Relaxed structures from a DFT study of the gas-phase reaction MoO2Br2 + SiF(OH)(OSiH3)2 → MoO2(OSiF(OSiH3)2)Br + HBr; second reactant: a molecular model of a silanol beside a fluoride, surface modeled: silica

They can include metastable forms and fragments. Learned potentials proposed many of the starting structures.

A free molecule (1 Br, 1 F, 6 H, 1 Mo, 5 O and 3 Si atoms, singlet), relaxed in ωB97X-D3(BJ):
17
pbc="F F F"
Mo 1.774 0.089 1.449
Br 2.963 2.032 2.193
O 1.921 -0.089 -0.202
O 2.45 -1.257 2.147
O -0.036 0.162 1.85
Si -1.309 -0.142 0.851
F -2.611 -0.122 1.742
O -1.405 1.011 -0.264
Si -0.501 2.212 -0.939
H 0.594 2.57 0.002
H -1.376 3.386 -1.154
H 0.069 1.744 -2.222
O -1.132 -1.595 0.199
Si -0.486 -2.337 -1.129
H 0.805 -2.953 -0.745
H -1.439 -3.379 -1.575
H -0.282 -1.333 -2.201

The reactants' complex (2 Br, 1 F, 7 H, 1 Mo, 5 O and 3 Si atoms, singlet), relaxed in ωB97X-D3(BJ):
19
pbc="F F F"
Mo 2.163 -0.572 0.891
Br 2.911 1.699 1.123
Br 1.603 -1.986 2.787
O 1.164 -0.77 -0.43
O 3.575 -1.305 0.442
O 0.112 0.474 1.768
H -0.156 0.128 2.628
Si -1.083 0.921 0.707
F -2.113 1.777 1.553
O -0.411 1.835 -0.414
Si 0.139 1.792 -1.972
H 1.616 1.705 -1.968
H -0.291 3.052 -2.624
H -0.452 0.629 -2.675
O -1.867 -0.352 0.135
Si -1.739 -1.915 -0.382
H -3.102 -2.495 -0.333
H -0.844 -2.666 0.531
H -1.224 -1.951 -1.768
